Relaxed structures from a DFT study of Te on Se's site in free-standing monolayer 2H-MoSe2

They can include metastable forms and reference structures, such as a clean host or a free molecule. Learned potentials proposed many of the starting structures, and made any amorphous part.

A slab (Mo36Se71Te, charge +2), relaxed in r2SCAN+rVV10:
108
Lattice="19.822 0 0 -9.911 17.1663 0 0 0 19" pbc="T T F"
Se 3.302 1.908 7.725
Se 6.604 1.903 7.702
Se 9.907 1.909 7.694
Se 13.219 1.907 7.697
Se 16.522 1.903 7.723
Se -1.645 4.766 7.723
Se 1.646 4.76 7.728
Se 4.95 4.769 7.706
Se 8.262 4.768 7.696
Se 11.562 4.764 7.693
Se 14.865 4.771 7.7
Se -3.303 7.627 7.698
Se -0.002 7.629 7.704
Se 3.306 7.63 7.7
Se 6.605 7.624 7.696
Se 9.908 7.632 7.693
Se 13.219 7.631 7.693
Se -4.958 10.495 7.694
Se -1.647 10.492 7.695
Se 1.652 10.486 7.695
Se 4.953 10.493 7.693
Se 8.264 10.492 7.695
Se 11.562 10.488 7.695
Se -3.306 13.35 7.697
Se 6.607 13.349 7.698
Se -6.604 13.356 7.701
Se -0.003 13.355 7.694
Se 3.309 13.353 7.695
Se 9.909 13.357 7.704
Se -8.262 16.215 7.726
Se -4.965 16.219 7.711
Se -1.651 16.214 7.697
Se 1.652 16.208 7.694
Se 4.958 16.217 7.703
Se 8.267 16.22 7.723
Se -0.004 1.912 7.79
Mo 3.303 0.001 9.386
Mo 9.915 0.002 9.355
Mo 13.207 -0.001 9.358
Mo 1.679 2.869 9.41
Mo 4.966 2.865 9.37
Mo 8.256 2.861 9.357
Mo 11.562 2.856 9.354
Mo 14.861 2.867 9.363
Mo 18.136 2.879 9.408
Mo 0 5.739 9.381
Mo 3.303 5.73 9.369
Mo 6.611 5.717 9.359
Mo 9.915 5.726 9.354
Mo 13.207 5.724 9.355
Mo 16.513 5.725 9.365
Mo -4.953 8.59 9.355
Mo -1.657 8.589 9.36
Mo 1.654 8.582 9.361
Mo 4.96 8.59 9.357
Mo 8.254 8.584 9.355
Mo 11.564 8.578 9.354
Mo -3.301 11.44 9.356
Mo 0.004 11.449 9.356
Mo 3.3 11.445 9.355
Mo 6.608 11.438 9.356
Mo 9.915 11.446 9.357
Mo 13.211 11.444 9.357
Mo -4.95 14.306 9.364
Mo -1.656 14.305 9.357
Mo 1.654 14.3 9.355
Mo 4.958 14.307 9.359
Mo 8.25 14.3 9.367
Mo 11.567 14.294 9.368
Mo 9.915 17.142 9.408
Mo -3.299 17.161 9.364
Mo 6.601 17.157 9.379
Se 6.618 1.903 11.024
Se 9.91 1.909 11.016
Se 13.208 1.907 11.019
Se 16.478 1.899 11.043
Se -1.665 4.805 11.045
Se 1.662 4.799 11.044
Se 4.962 4.777 11.026
Se 8.267 4.77 11.016
Se 11.56 4.765 11.015
Se 14.854 4.777 11.022
Se -3.31 7.637 11.021
Se 3.312 7.642 11.023
Se 6.609 7.628 11.016
Se 9.909 7.632 11.014
Se 13.217 7.632 11.015
Se -0.003 7.651 11.029
Se -4.958 10.493 11.016
Se -1.648 10.497 11.018
Se 1.653 10.492 11.018
Se 4.953 10.494 11.017
Se 8.263 10.489 11.016
Se 11.563 10.484 11.016
Se -6.598 13.343 11.023
Se -3.3 13.345 11.02
Se 6.6 13.339 11.021
Se 9.907 13.344 11.024
Se -0.001 13.355 11.016
Se 3.305 13.351 11.017
Se -8.24 16.18 11.048
Se -4.946 16.208 11.03
Se -1.643 16.211 11.019
Se 1.649 16.206 11.017
Se 4.939 16.207 11.026
Se 8.241 16.185 11.045
Se 3.343 1.905 11.052
Te -0.006 1.911 11.307

A slab (Mo36Se71Te, charge +1, net moment 1 μB), relaxed in r2SCAN+rVV10:
108
Lattice="19.822 0 0 -9.911 17.1663 0 0 0 19" pbc="T T F"
Se 3.301 1.907 7.727
Se 6.606 1.904 7.706
Se 9.908 1.907 7.7
Se 13.217 1.907 7.702
Se 16.524 1.904 7.725
Se -1.647 4.767 7.725
Se 1.649 4.763 7.728
Se 4.952 4.768 7.709
Se 8.26 4.768 7.701
Se 11.563 4.766 7.699
Se 14.866 4.769 7.704
Se -3.302 7.629 7.702
Se -0.001 7.627 7.709
Se 3.305 7.631 7.704
Se 6.607 7.626 7.701
Se 9.909 7.63 7.699
Se 13.217 7.63 7.699
Se -4.957 10.492 7.7
Se -1.649 10.492 7.701
Se 1.653 10.488 7.7
Se 4.954 10.491 7.699
Se 8.262 10.491 7.7
Se 11.564 10.489 7.7
Se 6.608 13.35 7.702
Se -6.605 13.354 7.706
Se -3.305 13.351 7.702
Se -0.002 13.353 7.7
Se 3.307 13.353 7.7
Se 9.91 13.354 7.707
Se -8.26 16.215 7.728
Se -4.963 16.216 7.714
Se -1.652 16.213 7.702
Se 1.653 16.21 7.7
Se 4.959 16.215 7.708
Se 8.264 16.219 7.725
Se -0.002 1.909 7.792
Mo 3.307 -0.001 9.386
Mo 9.914 -0.001 9.359
Mo 13.211 -0.001 9.361
Mo 1.679 2.873 9.408
Mo 4.966 2.863 9.371
Mo 8.259 2.861 9.36
Mo 11.561 2.857 9.358
Mo 14.86 2.863 9.366
Mo 18.141 2.88 9.407
Mo 0 5.733 9.382
Mo 3.307 5.731 9.37
Mo 6.609 5.72 9.362
Mo 9.914 5.722 9.358
Mo 13.211 5.724 9.359
Mo 16.512 5.727 9.367
Mo -4.954 8.586 9.358
Mo -1.654 8.589 9.363
Mo 1.653 8.585 9.363
Mo 4.959 8.587 9.36
Mo 8.258 8.584 9.358
Mo 11.563 8.58 9.358
Mo -6.608 11.444 9.36
Mo -3.303 11.442 9.359
Mo 0.003 11.446 9.359
Mo 3.303 11.446 9.358
Mo 6.607 11.439 9.359
Mo 9.914 11.443 9.361
Mo -4.951 14.303 9.366
Mo -1.653 14.306 9.36
Mo 1.652 14.302 9.358
Mo 4.957 14.304 9.362
Mo 8.254 14.299 9.368
Mo 11.566 14.295 9.37
Mo 9.914 17.138 9.408
Mo -3.301 17.163 9.366
Mo 6.6 17.159 9.38
Se 3.34 1.906 11.049
Se 6.618 1.905 11.025
Se 9.91 1.907 11.018
Se 13.207 1.907 11.02
Se 16.482 1.901 11.042
Se -1.666 4.804 11.044
Se 1.665 4.8 11.044
Se 4.962 4.775 11.025
Se 8.264 4.77 11.018
Se 11.561 4.766 11.017
Se 14.856 4.774 11.022
Se -3.308 7.637 11.022
Se -0.002 7.647 11.029
Se 3.31 7.641 11.023
Se 6.61 7.629 11.018
Se 9.91 7.629 11.016
Se 13.215 7.631 11.017
Se -4.956 10.491 11.018
Se -1.65 10.496 11.02
Se 1.654 10.493 11.019
Se 4.954 10.492 11.018
Se 8.261 10.489 11.018
Se 11.564 10.485 11.018
Se -6.6 13.343 11.024
Se -3.3 13.347 11.021
Se 6.602 13.341 11.022
Se 9.908 13.342 11.025
Se 0 13.352 11.018
Se 3.304 13.351 11.018
Se -8.239 16.181 11.047
Se -4.945 16.206 11.031
Se -1.646 16.211 11.02
Se 1.65 16.208 11.018
Se 4.941 16.205 11.027
Se 8.24 16.185 11.044
Te -0.002 1.91 11.301

A slab (Mo36Se71Te), relaxed in r2SCAN+rVV10:
108
Lattice="19.822 0 0 -9.911 17.1663 0 0 0 19" pbc="T T F"
Se 3.298 1.906 7.733
Se 6.605 1.906 7.706
Se 9.911 1.906 7.699
Se 13.217 1.905 7.704
Se 16.525 1.906 7.732
Se -1.647 4.764 7.731
Se 1.648 4.764 7.733
Se 4.952 4.766 7.709
Se 8.258 4.767 7.699
Se 11.564 4.767 7.698
Se 14.87 4.766 7.709
Se -3.301 7.628 7.704
Se 0.001 7.623 7.713
Se 3.302 7.628 7.705
Se 6.607 7.628 7.698
Se 9.911 7.629 7.696
Se 13.216 7.628 7.698
Se -4.954 10.49 7.699
Se -1.651 10.489 7.701
Se 1.652 10.489 7.701
Se 4.955 10.49 7.698
Se 8.26 10.491 7.698
Se 11.563 10.491 7.699
Se -6.607 13.353 7.706
Se -3.305 13.353 7.702
Se 0 13.351 7.7
Se 3.305 13.352 7.701
Se 6.608 13.353 7.705
Se 9.912 13.355 7.709
Se -8.261 16.218 7.734
Se -4.962 16.216 7.715
Se -1.654 16.212 7.702
Se 1.654 16.212 7.701
Se 4.962 16.215 7.713
Se 8.261 16.218 7.733
Se 0.001 1.907 7.8
Mo 6.611 -0.001 9.364
Mo 9.911 -0.001 9.357
Mo 1.679 2.878 9.413
Mo 4.965 2.862 9.371
Mo 8.262 2.86 9.358
Mo 11.561 2.86 9.357
Mo 14.858 2.861 9.37
Mo 18.143 2.877 9.413
Mo -3.309 5.73 9.37
Mo 0 5.73 9.387
Mo 3.309 5.729 9.371
Mo 6.61 5.723 9.358
Mo 9.911 5.721 9.354
Mo 13.213 5.723 9.358
Mo -4.956 8.585 9.357
Mo -1.652 8.586 9.363
Mo 1.653 8.587 9.363
Mo 4.957 8.585 9.357
Mo 8.26 8.582 9.354
Mo 11.563 8.582 9.353
Mo -6.605 11.441 9.357
Mo -3.303 11.444 9.357
Mo 0.001 11.445 9.357
Mo 3.304 11.444 9.357
Mo 6.607 11.441 9.357
Mo 9.911 11.441 9.358
Mo -8.255 14.296 9.371
Mo -4.953 14.302 9.365
Mo -1.651 14.304 9.358
Mo 1.652 14.304 9.357
Mo 4.954 14.302 9.363
Mo 8.256 14.296 9.371
Mo 9.911 17.135 9.414
Mo -6.601 17.163 9.388
Mo 3.301 17.164 9.363
Mo 6.601 17.162 9.387
Se 3.341 1.905 11.049
Se 6.62 1.906 11.022
Se 9.912 1.906 11.014
Se 13.203 1.906 11.02
Se 16.481 1.904 11.047
Se -1.668 4.803 11.048
Se 1.668 4.803 11.048
Se 4.966 4.775 11.024
Se 8.263 4.769 11.013
Se 11.56 4.769 11.013
Se 14.857 4.774 11.023
Se -3.309 7.64 11.021
Se 0.001 7.647 11.029
Se 3.31 7.641 11.021
Se 6.611 7.631 11.013
Se 9.912 7.629 11.01
Se 13.212 7.631 11.012
Se -4.954 10.49 11.014
Se -1.652 10.495 11.017
Se 1.653 10.495 11.017
Se 4.956 10.49 11.014
Se 8.259 10.486 11.013
Se 11.564 10.486 11.013
Se -6.6 13.34 11.022
Se -3.299 13.348 11.017
Se 3.3 13.348 11.016
Se 6.601 13.34 11.021
Se 9.911 13.338 11.024
Se 0.001 13.351 11.015
Se -8.238 16.181 11.048
Se -4.941 16.204 11.03
Se -1.647 16.21 11.017
Se 1.648 16.21 11.016
Se 4.941 16.203 11.028
Se 8.238 16.181 11.048
Te 0 1.908 11.304

A slab (Mo36Se71Te), relaxed in HSE06:
108
Lattice="19.6876 0 0 -9.8438 17.05 0 0 0 19" pbc="T T F"
Se 3.277 1.894 7.742
Se 6.562 1.893 7.716
Se 9.844 1.894 7.71
Se 13.126 1.894 7.716
Se 16.411 1.894 7.743
Se -1.638 4.732 7.743
Se 1.638 4.732 7.743
Se 4.92 4.735 7.72
Se 8.202 4.736 7.709
Se 11.485 4.736 7.71
Se 14.768 4.735 7.721
Se -3.28 7.577 7.716
Se 0 7.571 7.725
Se 3.28 7.577 7.716
Se 6.562 7.578 7.709
Se 9.844 7.578 7.707
Se 13.126 7.578 7.71
Se -4.921 10.42 7.71
Se -1.64 10.418 7.713
Se 1.64 10.418 7.713
Se 4.921 10.42 7.71
Se 8.203 10.421 7.709
Se 11.485 10.421 7.709
Se -6.562 13.263 7.716
Se -3.282 13.262 7.713
Se 0 13.261 7.711
Se 3.282 13.262 7.713
Se 6.562 13.263 7.716
Se 9.844 13.264 7.72
Se -8.205 16.107 7.743
Se -4.927 16.106 7.724
Se -1.642 16.103 7.712
Se 1.642 16.103 7.713
Se 4.928 16.106 7.726
Se 8.204 16.107 7.743
Se 0 1.894 7.808
Mo 6.566 -0.001 9.367
Mo 9.844 0 9.361
Mo 13.122 -0.001 9.368
Mo 4.932 2.842 9.374
Mo 8.206 2.842 9.361
Mo 11.482 2.842 9.361
Mo 14.756 2.842 9.374
Mo 1.669 2.858 9.415
Mo 18.019 2.858 9.416
Mo -3.287 5.692 9.374
Mo 0 5.691 9.39
Mo 3.287 5.691 9.374
Mo 6.565 5.685 9.362
Mo 9.844 5.684 9.358
Mo 13.122 5.685 9.362
Mo -4.923 8.527 9.361
Mo -1.642 8.528 9.368
Mo 1.642 8.528 9.368
Mo 4.923 8.527 9.361
Mo 8.204 8.525 9.358
Mo 11.484 8.525 9.358
Mo -6.561 11.364 9.361
Mo -3.281 11.367 9.361
Mo 0 11.368 9.362
Mo 3.281 11.367 9.362
Mo 6.561 11.364 9.361
Mo 9.844 11.364 9.362
Mo -8.199 14.199 9.374
Mo -4.919 14.206 9.367
Mo -1.64 14.208 9.362
Mo 1.64 14.208 9.362
Mo 4.919 14.206 9.368
Mo 8.199 14.199 9.374
Mo -6.556 17.046 9.39
Mo 6.556 17.047 9.39
Mo 9.844 17.018 9.415
Se 3.32 1.891 11.043
Se 6.576 1.894 11.018
Se 9.844 1.894 11.011
Se 13.112 1.894 11.018
Se 16.369 1.892 11.044
Se 4.933 4.742 11.019
Se 8.207 4.738 11.01
Se 11.481 4.738 11.01
Se 14.754 4.743 11.02
Se -1.657 4.77 11.044
Se 1.658 4.77 11.043
Se -3.287 7.59 11.018
Se 0 7.595 11.025
Se 3.287 7.589 11.018
Se 6.566 7.58 11.01
Se 9.844 7.578 11.007
Se 13.122 7.581 11.01
Se -4.922 10.42 11.011
Se -1.641 10.424 11.014
Se 1.641 10.424 11.014
Se 4.922 10.42 11.012
Se 8.203 10.416 11.01
Se 11.485 10.416 11.01
Se 9.844 13.249 11.019
Se -6.555 13.25 11.018
Se -3.277 13.258 11.014
Se 0 13.261 11.012
Se 3.277 13.258 11.014
Se 6.555 13.25 11.018
Se -8.182 16.071 11.043
Se -4.907 16.095 11.025
Se -1.636 16.101 11.014
Se 1.636 16.101 11.014
Se 4.907 16.094 11.025
Se 8.182 16.071 11.044
Te 0 1.894 11.293

A slab (Mo36Se71Te, charge -1, net moment 1 μB), relaxed in r2SCAN+rVV10:
108
Lattice="19.822 0 0 -9.911 17.1663 0 0 0 19" pbc="T T F"
Se 3.298 1.908 7.738
Se 6.604 1.907 7.71
Se 9.911 1.905 7.703
Se 13.218 1.905 7.711
Se 16.523 1.906 7.739
Se -1.647 4.765 7.738
Se 1.648 4.766 7.738
Se 4.952 4.767 7.713
Se 8.258 4.768 7.702
Se 11.564 4.767 7.702
Se 14.87 4.765 7.714
Se -3.301 7.629 7.71
Se 0.001 7.623 7.72
Se 3.303 7.63 7.711
Se 6.606 7.629 7.702
Se 9.912 7.628 7.699
Se 13.217 7.629 7.702
Se -4.954 10.49 7.703
Se -1.65 10.489 7.707
Se 1.651 10.489 7.707
Se 4.955 10.49 7.704
Se 8.26 10.492 7.702
Se 11.563 10.492 7.702
Se -6.607 13.354 7.71
Se -3.305 13.353 7.707
Se 0 13.351 7.706
Se 3.305 13.353 7.707
Se 6.607 13.354 7.711
Se 9.911 13.354 7.714
Se -8.262 16.218 7.739
Se -4.962 16.215 7.719
Se -1.654 16.213 7.707
Se 1.653 16.212 7.707
Se 4.962 16.214 7.721
Se 8.261 16.218 7.74
Se 0 1.907 7.811
Mo 6.61 -0.001 9.366
Mo 9.911 -0.001 9.36
Mo 1.682 2.88 9.417
Mo 4.965 2.863 9.373
Mo 8.262 2.861 9.359
Mo 11.56 2.86 9.359
Mo 14.857 2.862 9.374
Mo 18.14 2.879 9.417
Mo -3.31 5.73 9.373
Mo 0 5.731 9.391
Mo 3.31 5.73 9.373
Mo 6.61 5.724 9.36
Mo 9.911 5.721 9.355
Mo 13.212 5.723 9.36
Mo -4.957 8.585 9.359
Mo -1.652 8.587 9.367
Mo 1.653 8.587 9.367
Mo 4.958 8.585 9.36
Mo 8.26 8.582 9.355
Mo 11.563 8.583 9.355
Mo -6.606 11.441 9.359
Mo -3.303 11.444 9.36
Mo 0 11.445 9.361
Mo 3.304 11.444 9.36
Mo 6.607 11.441 9.36
Mo 9.911 11.441 9.36
Mo -4.953 14.303 9.367
Mo -1.652 14.305 9.361
Mo 1.652 14.304 9.361
Mo 4.953 14.302 9.368
Mo 8.256 14.295 9.374
Mo 11.566 14.296 9.373
Mo 9.911 17.133 9.418
Mo -6.601 17.163 9.391
Mo 3.3 17.164 9.368
Mo 6.6 17.162 9.392
Se 3.343 1.905 11.049
Se 6.62 1.907 11.021
Se 9.911 1.906 11.014
Se 13.202 1.907 11.021
Se -1.668 4.805 11.05
Se 1.668 4.805 11.05
Se 4.967 4.775 11.024
Se 8.264 4.77 11.012
Se 11.559 4.77 11.012
Se 14.855 4.775 11.024
Se -3.31 7.642 11.021
Se 0 7.648 11.03
Se 3.311 7.642 11.022
Se 6.611 7.632 11.013
Se 9.912 7.628 11.009
Se 13.212 7.632 11.012
Se -4.955 10.49 11.014
Se -1.652 10.496 11.017
Se 1.652 10.496 11.018
Se 4.956 10.49 11.015
Se 8.26 10.486 11.013
Se 11.563 10.486 11.012
Se -6.6 13.34 11.021
Se -3.3 13.348 11.017
Se 3.3 13.348 11.018
Se 6.6 13.34 11.022
Se 9.912 13.337 11.024
Se 0 13.351 11.016
Se -8.237 16.18 11.049
Se -4.941 16.204 11.029
Se -1.648 16.211 11.017
Se 1.646 16.21 11.018
Se 4.94 16.202 11.031
Se 8.238 16.18 11.05
Se 16.479 1.905 11.05
Te 0 1.908 11.301

A slab (Mo36Se71Te, charge -2), relaxed in r2SCAN+rVV10:
108
Lattice="19.822 0 0 -9.911 17.1663 0 0 0 19" pbc="T T F"
Se 3.3 1.906 7.74
Se 6.607 1.906 7.713
Se 9.912 1.907 7.705
Se 13.218 1.906 7.713
Se 16.525 1.906 7.74
Se -1.647 4.765 7.74
Se 1.65 4.765 7.74
Se 4.955 4.768 7.714
Se 8.259 4.768 7.704
Se 11.565 4.768 7.703
Se 14.87 4.767 7.715
Se -3.301 7.629 7.713
Se 0.001 7.623 7.721
Se 3.303 7.629 7.713
Se 6.608 7.629 7.704
Se 9.912 7.63 7.702
Se 13.217 7.629 7.704
Se -4.953 10.491 7.704
Se -1.65 10.489 7.708
Se 1.653 10.49 7.708
Se 4.956 10.491 7.705
Se 8.261 10.492 7.704
Se 11.564 10.492 7.704
Se -6.606 13.354 7.713
Se -3.303 13.353 7.708
Se 0.001 13.352 7.707
Se 3.306 13.353 7.708
Se 6.608 13.354 7.713
Se 9.912 13.354 7.715
Se -8.259 16.218 7.74
Se -4.96 16.216 7.721
Se -1.652 16.213 7.708
Se 1.655 16.213 7.708
Se 4.963 16.216 7.721
Se 8.262 16.218 7.74
Se 0.002 1.908 7.814
Mo 9.912 0 9.359
Mo 1.686 2.88 9.416
Mo 4.965 2.865 9.373
Mo 8.265 2.862 9.359
Mo 11.56 2.863 9.359
Mo 14.859 2.865 9.373
Mo 18.139 2.88 9.416
Mo 0.001 5.731 9.39
Mo 3.313 5.728 9.373
Mo 6.611 5.724 9.36
Mo 9.913 5.721 9.355
Mo 13.213 5.724 9.36
Mo 16.513 5.728 9.373
Mo -4.958 8.587 9.359
Mo -1.65 8.588 9.366
Mo 1.652 8.589 9.366
Mo 4.96 8.587 9.359
Mo 8.259 8.585 9.355
Mo 11.565 8.584 9.355
Mo -6.605 11.44 9.359
Mo -3.302 11.444 9.359
Mo 0.002 11.444 9.36
Mo 3.305 11.445 9.359
Mo 6.608 11.44 9.359
Mo 9.912 11.441 9.36
Mo -8.256 14.297 9.373
Mo -4.95 14.304 9.366
Mo -1.651 14.306 9.36
Mo 1.654 14.306 9.36
Mo 4.952 14.305 9.366
Mo 8.259 14.297 9.373
Mo 9.913 17.129 9.417
Mo -6.599 17.162 9.39
Mo -3.298 17.163 9.366
Mo 3.302 17.163 9.366
Mo 6.601 17.162 9.39
Se 3.345 1.904 11.046
Se 6.622 1.907 11.018
Se 9.912 1.907 11.012
Se 13.203 1.907 11.017
Se 16.48 1.904 11.046
Se -1.668 4.805 11.046
Se 1.67 4.805 11.046
Se 4.969 4.776 11.022
Se 8.264 4.77 11.01
Se 11.56 4.771 11.011
Se 14.856 4.776 11.021
Se -3.309 7.641 11.017
Se 0.001 7.648 11.027
Se 3.311 7.641 11.017
Se 6.612 7.632 11.01
Se 9.912 7.63 11.006
Se 13.212 7.632 11.01
Se -4.954 10.491 11.012
Se -1.651 10.496 11.014
Se 1.654 10.497 11.015
Se 4.957 10.491 11.012
Se 8.26 10.487 11.01
Se 11.565 10.486 11.01
Se -6.599 13.34 11.018
Se -3.298 13.348 11.015
Se 3.301 13.349 11.014
Se 6.601 13.34 11.017
Se 9.912 13.338 11.021
Se 0.001 13.352 11.012
Se -8.235 16.18 11.047
Se -4.938 16.204 11.027
Se -1.645 16.211 11.015
Se 1.648 16.211 11.015
Se 4.941 16.204 11.028
Se 8.238 16.18 11.047
Te 0.002 1.908 11.298

A slab (Mo36Se71Te, charge -2, net moment 2 μB), relaxed in r2SCAN+rVV10:
108
Lattice="19.822 0 0 -9.911 17.1663 0 0 0 19" pbc="T T F"
Se 3.299 1.905 7.739
Se 6.606 1.905 7.713
Se 9.911 1.905 7.706
Se 13.215 1.906 7.714
Se 16.522 1.905 7.739
Se -1.649 4.765 7.739
Se 1.648 4.764 7.739
Se 4.952 4.766 7.715
Se 8.258 4.767 7.705
Se 11.564 4.767 7.704
Se 14.868 4.767 7.715
Se -3.302 7.628 7.713
Se 0 7.623 7.721
Se 3.301 7.628 7.714
Se 6.606 7.628 7.705
Se 9.91 7.629 7.704
Se 13.216 7.628 7.705
Se -4.954 10.491 7.705
Se -1.651 10.489 7.709
Se 1.651 10.489 7.708
Se 4.954 10.49 7.706
Se 8.259 10.491 7.704
Se 11.563 10.491 7.705
Se -6.607 13.352 7.713
Se -3.304 13.352 7.709
Se 0 13.351 7.709
Se 3.304 13.352 7.709
Se 6.607 13.353 7.714
Se 9.911 13.353 7.715
Se -8.26 16.216 7.738
Se -4.96 16.214 7.721
Se -1.653 16.212 7.708
Se 1.653 16.212 7.709
Se 4.961 16.215 7.721
Se 8.26 16.217 7.74
Se -0.001 1.906 7.811
Mo 1.682 2.878 9.416
Mo 4.963 2.864 9.373
Mo 8.263 2.861 9.359
Mo 11.558 2.863 9.36
Mo 14.858 2.863 9.373
Mo 18.138 2.879 9.415
Mo -0.001 5.729 9.39
Mo 3.31 5.726 9.373
Mo 6.609 5.723 9.36
Mo 9.912 5.719 9.356
Mo 13.21 5.723 9.36
Mo 16.512 5.727 9.373
Mo -4.958 8.587 9.36
Mo -1.651 8.587 9.367
Mo 1.651 8.588 9.367
Mo 4.958 8.585 9.36
Mo 8.257 8.585 9.356
Mo 11.564 8.583 9.356
Mo -6.605 11.439 9.359
Mo -3.304 11.443 9.36
Mo 0.001 11.442 9.361
Mo 3.302 11.444 9.36
Mo 6.607 11.439 9.36
Mo 9.91 11.44 9.36
Mo -4.951 14.303 9.366
Mo -1.652 14.306 9.361
Mo 1.653 14.305 9.361
Mo 4.951 14.304 9.367
Mo 8.258 14.296 9.373
Mo 11.564 14.297 9.372
Mo 9.913 17.129 9.416
Mo -6.601 17.16 9.389
Mo -3.299 17.162 9.366
Mo -0.001 17.165 9.36
Mo 3.301 17.162 9.367
Mo 6.599 17.161 9.39
Se 3.342 1.903 11.045
Se 6.62 1.906 11.018
Se 9.91 1.906 11.012
Se 13.201 1.907 11.018
Se 16.479 1.904 11.046
Se -1.669 4.803 11.046
Se 1.668 4.802 11.046
Se 4.966 4.774 11.022
Se 8.262 4.77 11.011
Se 11.559 4.77 11.012
Se 14.854 4.775 11.021
Se -3.31 7.64 11.018
Se 0 7.646 11.027
Se 3.309 7.64 11.018
Se 6.61 7.631 11.011
Se 9.91 7.629 11.006
Se 13.211 7.631 11.011
Se -4.955 10.49 11.013
Se -1.652 10.495 11.015
Se 1.653 10.495 11.016
Se 4.955 10.49 11.012
Se 8.259 10.486 11.012
Se 11.563 10.486 11.011
Se -6.6 13.34 11.018
Se -3.299 13.348 11.015
Se 3.3 13.348 11.016
Se 6.601 13.34 11.018
Se 9.911 13.337 11.021
Se 0 13.351 11.013
Se -8.236 16.18 11.046
Se -4.94 16.203 11.027
Se -1.647 16.21 11.016
Se 1.647 16.21 11.016
Se 4.94 16.203 11.028
Se 8.237 16.18 11.046
Te 0 1.906 11.296

A slab (Mo36Se71Te), relaxed in rev-vdW-DF2:
108
Lattice="19.8217 0 0 -9.9108 17.1661 0 0 0 19" pbc="T T F"
Se 3.297 1.907 7.718
Se 6.605 1.906 7.691
Se 9.91 1.906 7.683
Se 13.217 1.906 7.689
Se 16.524 1.906 7.716
Se -1.648 4.765 7.716
Se 1.648 4.765 7.717
Se 4.952 4.767 7.694
Se 8.257 4.768 7.683
Se 11.564 4.768 7.683
Se 14.869 4.767 7.693
Se -3.301 7.628 7.689
Se 0 7.623 7.698
Se 3.302 7.629 7.69
Se 6.606 7.629 7.683
Se 9.911 7.629 7.68
Se 13.216 7.629 7.683
Se -4.955 10.491 7.683
Se -1.651 10.489 7.686
Se 1.651 10.489 7.685
Se 4.955 10.491 7.683
Se 8.259 10.492 7.683
Se 11.563 10.492 7.683
Se -6.607 13.353 7.691
Se -3.305 13.353 7.686
Se 0 13.352 7.684
Se 3.305 13.353 7.685
Se 6.607 13.353 7.689
Se 9.911 13.355 7.694
Se -8.262 16.218 7.719
Se -4.962 16.216 7.699
Se -1.654 16.213 7.687
Se 1.653 16.213 7.686
Se 4.962 16.215 7.698
Se 8.261 16.218 7.718
Se 0 1.908 7.784
Mo 6.61 -0.001 9.364
Mo 9.91 -0.001 9.357
Mo 13.211 -0.001 9.363
Mo 1.678 2.878 9.413
Mo 4.964 2.862 9.371
Mo 8.261 2.861 9.358
Mo 11.56 2.861 9.357
Mo 14.857 2.862 9.37
Mo 18.142 2.877 9.413
Mo -3.309 5.73 9.37
Mo 0 5.731 9.387
Mo 3.308 5.73 9.371
Mo 6.609 5.723 9.358
Mo 9.911 5.722 9.354
Mo 13.212 5.723 9.358
Mo -4.956 8.585 9.357
Mo -1.653 8.587 9.363
Mo 1.652 8.587 9.363
Mo 4.957 8.586 9.357
Mo 8.259 8.583 9.354
Mo 11.562 8.583 9.354
Mo -6.606 11.442 9.357
Mo -3.303 11.444 9.357
Mo 0 11.445 9.357
Mo 3.303 11.445 9.357
Mo 6.606 11.442 9.357
Mo 9.911 11.442 9.358
Mo -8.255 14.297 9.371
Mo -4.953 14.303 9.365
Mo -1.651 14.305 9.358
Mo 1.651 14.304 9.357
Mo 4.953 14.302 9.363
Mo 8.255 14.297 9.371
Mo 9.91 17.135 9.414
Mo -6.601 17.163 9.388
Mo 6.6 17.162 9.387
Se 6.62 1.907 11.037
Se 9.911 1.907 11.029
Se 13.202 1.907 11.036
Se 4.966 4.775 11.039
Se 8.262 4.77 11.028
Se 11.559 4.769 11.028
Se 14.856 4.774 11.038
Se -3.309 7.641 11.036
Se 0 7.648 11.044
Se 3.309 7.641 11.036
Se 6.61 7.632 11.028
Se 9.911 7.629 11.025
Se 13.212 7.632 11.028
Se -4.955 10.49 11.029
Se -1.652 10.496 11.032
Se 1.652 10.496 11.032
Se 4.955 10.491 11.029
Se 8.258 10.486 11.028
Se 11.563 10.486 11.028
Se -6.6 13.34 11.037
Se -3.3 13.348 11.032
Se 3.3 13.349 11.032
Se 6.6 13.34 11.036
Se 9.911 13.339 11.039
Se 0 13.351 11.03
Se -4.941 16.204 11.045
Se -1.648 16.21 11.032
Se 1.647 16.21 11.032
Se 4.94 16.203 11.044
Se 3.341 1.905 11.064
Se 16.48 1.905 11.063
Se -1.668 4.803 11.063
Se 1.667 4.804 11.063
Se -8.238 16.181 11.063
Se 8.237 16.181 11.063
Te -0.001 1.908 11.319
